Relaxed structures from a DFT study of gaseous Hf(MeCp); name: (methylcyclopentadienyl)hafnium

They can include metastable forms and fragments. An ion may have rearranged or come apart. Learned potentials proposed many of the starting structures.

The neutral form of Hf(MeCp) (6 C, 7 H and 1 Hf atoms, doublet), relaxed in ωB97X-D3(BJ):
14
pbc="F F F"
Hf -0.975 -1.916 0.072
C 0.986 -0.492 -0.459
C -0.088 0.422 -0.339
C -0.648 1.283 -1.434
C -0.564 0.348 0.992
C 0.227 -0.597 1.708
C 1.194 -1.121 0.802
H 1.549 -0.684 -1.373
H -1.724 1.46 -1.29
H -0.505 0.815 -2.42
H -0.143 2.263 -1.449
H -1.403 0.918 1.393
H 0.126 -0.85 2.762
H 1.969 -1.851 1.035

The cation of Hf(MeCp) (6 C, 7 H and 1 Hf atoms, charge +1, singlet), relaxed in ωB97X-D3(BJ):
14
pbc="F F F"
Hf 0.76 1.765 -0.812
C -1.084 0.493 0.089
C -0.098 -0.465 -0.266
C -0.23 -1.535 -1.31
C 1.043 -0.211 0.542
C 0.753 0.878 1.411
C -0.568 1.315 1.13
H -2.075 0.576 -0.362
H -0.925 -1.239 -2.109
H -0.631 -2.449 -0.844
H 0.743 -1.79 -1.755
H 1.981 -0.768 0.503
H 1.425 1.298 2.161
H -1.095 2.133 1.624

The anion of Hf(MeCp) (6 C, 7 H and 1 Hf atoms, charge -1, triplet), relaxed in ωB97X-D3(BJ):
14
pbc="F F F"
Hf -0.968 -1.854 0.001
C 0.997 -0.501 -0.46
C -0.122 0.385 -0.35
C -0.648 1.287 -1.432
C -0.589 0.328 1.001
C 0.226 -0.607 1.717
C 1.206 -1.12 0.813
H 1.587 -0.666 -1.362
H -1.727 1.47 -1.301
H -0.507 0.832 -2.426
H -0.134 2.268 -1.431
H -1.42 0.904 1.409
H 0.121 -0.876 2.768
H 1.979 -1.85 1.053
